Relaxed structures from a DFT study of these cases:
- CdHfO3 (R3c)
- perovskite CdHfO3; stress-free
- ilmenite-type CdHfO3; stress-free
- 4H hexagonal CdHfO3; stress-free

They can include metastable forms, forms that only their symmetry keeps from distorting, and reference structures, such as a clean host or a free molecule. Many lattices were held, and may come from another functional. Learned potentials proposed many of the starting structures, and made any amorphous part.

A crystal, started in the perovskite structure (CdHfO3), loosely relaxed in PBEsol with the lattice free:
{"group": "Pnma", "cell": {"a": 5.648, "b": 7.961, "c": 5.485}, "sites": [["Cd", "4c", 0.0458, 0.75, 0.51], ["Hf", "4a", 0, 0, 0], ["O", "4c", 0.0495, 0.25, 0.8897], ["O", "8d", 0.192, 0.059, 0.3118]]}

A crystal, started in the perovskite structure (CdHfO3), relaxed in PBEsol with the lattice free:
{"group": "R3c", "cell": {"a": 5.524, "c": 14.377}, "sites": [["Cd", "6a", 0, 0, 0.0181], ["Hf", "6a", 0, 0, 0.2438], ["O", "18b", 0.0628, 0.3454, 0.8172]]}

A crystal, started in the perovskite structure (CdHfO3), relaxed in r2SCAN+rVV10 with the lattice free:
{"group": "R3c", "cell": {"a": 5.534, "c": 14.3}, "sites": [["Cd", "6a", 0, 0, 0.0167], ["Hf", "6a", 0, 0, 0.244], ["O", "18b", 0.0639, 0.3453, 0.8175]]}

A crystal, started in the perovskite structure (CdHfO3), relaxed in LDA with the lattice free:
{"group": "R3c", "cell": {"a": 5.476, "c": 14.263}, "sites": [["Cd", "6a", 0, 0, 0.019], ["Hf", "6a", 0, 0, 0.244], ["O", "18b", 0.0616, 0.3467, 0.8167]]}

A crystal, started in the ilmenite structure (CdHfO3), relaxed in PBEsol with the lattice free:
{"group": "R-3", "cell": {"a": 5.506, "c": 14.862}, "sites": [["Cd", "6c", 0, 0, 0.3644], ["Hf", "6c", 0, 0, 0.1505], ["O", "18f", 0.0216, 0.6377, 0.4233]]}

A crystal, started in the ilmenite structure (CdHfO3), loosely relaxed in r2SCAN+rVV10 with the lattice free:
{"group": "R-3", "cell": {"a": 5.507, "c": 14.847}, "sites": [["Cd", "6c", 0, 0, 0.3645], ["Hf", "6c", 0, 0, 0.1503], ["O", "18f", 0.0214, 0.6368, 0.4231]]}

A crystal, started in the ilmenite structure (CdHfO3), loosely relaxed in LDA with the lattice free:
{"group": "R-3", "cell": {"a": 5.462, "c": 14.661}, "sites": [["Cd", "6c", 0, 0, 0.3643], ["Hf", "6c", 0, 0, 0.1498], ["O", "18f", 0.0226, 0.6392, 0.4228]]}

A crystal, started in the hexagonal perovskite structure (CdHfO3), loosely relaxed in PBEsol with the lattice free:
{"group": "P31c", "cell": {"a": 5.57, "c": 10.021}, "sites": [["Cd", "2a", 0, 0, 0.1175], ["Cd", "2b", "1/3", "2/3", 0.7505], ["Hf", "2b", "1/3", "2/3", 0.0829], ["Hf", "2b", "1/3", "2/3", 0.3866], ["O", "6c", 0.0038, 0.3665, 0.4888], ["O", "6c", 0.0711, 0.6886, 0.2338]]}

A crystal, started in the hexagonal perovskite structure (4 Cd, 4 Hf and 12 O atoms), relaxed in PBEsol with the lattice free:
20
Lattice="2.8298 4.889 0.0044 5.6182 0.0239 0.043 -0.0744 0.0363 -10.129" pbc="T T T"
Hf 2.741 1.64 -9.273
Cd 5.532 3.186 -8.286
O 1.959 0.281 -7.765
O 4.242 1.521 -7.693
O 1.979 2.911 -7.67
Cd 2.766 4.815 -6.945
Hf 2.725 1.553 -6.196
O 0.859 1.564 -5.304
O 3.698 3.12 -5.295
O 6.417 4.82 -5.264
Hf 5.53 3.196 -4.372
Cd 8.331 4.859 -3.623
O 7.07 3.232 -2.871
O 4.733 4.502 -2.894
O 4.811 1.904 -2.802
Cd 2.715 1.558 -2.298
Hf 5.56 3.272 -1.293
O 3.193 0.152 -0.463
O 6.83 2.223 -0.149
O 4.076 2.895 -0.015

A crystal, started in the hexagonal perovskite structure (4 Cd, 4 Hf and 12 O atoms), loosely relaxed in r2SCAN+rVV10 with the lattice free:
20
Lattice="2.8264 4.8884 0.0029 5.6128 0.0231 0.0393 -0.068 0.0357 -10.1012" pbc="T T T"
Hf 2.744 1.631 -9.248
Cd 5.529 3.194 -8.279
O 1.958 0.285 -7.738
O 4.242 1.53 -7.675
O 1.98 2.912 -7.661
Cd 2.761 4.817 -6.927
Hf 2.724 1.561 -6.181
O 6.473 1.595 -5.251
O 3.691 3.137 -5.282
O 6.417 4.827 -5.257
Hf 5.528 3.203 -4.363
Cd 8.328 4.861 -3.615
O 7.065 3.236 -2.868
O 4.736 4.507 -2.879
O 4.806 1.905 -2.805
Cd 2.716 1.562 -2.272
Hf 5.559 3.265 -1.295
O 3.235 0.117 -0.424
O 6.808 2.158 -0.175
O 4.046 2.904 -0.041

A crystal, started in the hexagonal perovskite structure (4 Cd, 4 Hf and 12 O atoms), loosely relaxed in LDA with the lattice free:
20
Lattice="2.8018 4.8427 0.0035 5.5599 0.0253 0.049 -0.0852 0.0444 -10.0442" pbc="T T T"
Hf 2.707 1.625 -9.187
Cd 5.469 3.159 -8.224
O 1.934 0.277 -7.695
O 4.197 1.513 -7.62
O 1.943 2.888 -7.601
Cd 2.732 4.77 -6.88
Hf 2.689 1.542 -6.136
O 0.831 1.534 -5.26
O 3.642 3.115 -5.252
O 6.362 4.781 -5.215
Hf 5.465 3.172 -4.338
Cd 8.237 4.82 -3.594
O 6.996 3.202 -2.851
O 4.677 4.47 -2.869
O 4.747 1.891 -2.779
Cd 2.676 1.548 -2.264
Hf 5.498 3.242 -1.285
O 3.179 0.158 -0.472
O 6.766 2.199 -0.151
O 4.041 2.884 0.012

A crystal, started in the pyrochlore structure (4 Cd, 4 Hf and 12 O atoms), loosely relaxed in PBEsol with the lattice free:
20
Lattice="5.7146 4.2952 -0.9137 4.7717 -0.031 4.7691 6.2654 0.2687 -6.2638" pbc="T T T"
Cd 10.137 3.199 -5.362
Cd 7.037 1.215 -4.707
O 9.121 1.37 -4.356
O 11.608 4.465 -4.157
Hf 12.55 3.027 -3.007
Cd 7.304 3.922 -2.525
Cd 9.47 1.196 -2.272
Hf 4.605 1.535 -2.255
O 13.708 4.451 -2.055
O 11.534 1.579 -2.001
O 11.194 4.333 -1.643
O 5.672 2.714 -0.902
O 8.456 2.816 -0.944
O 3.155 1.409 -0.732
Hf 9.736 4.218 -0.185
Hf 7.017 1.52 0.157
O 10.488 2.802 1.085
O 7.951 0.18 1.572
O 5.495 1.394 1.605
O 7.792 2.724 1.749
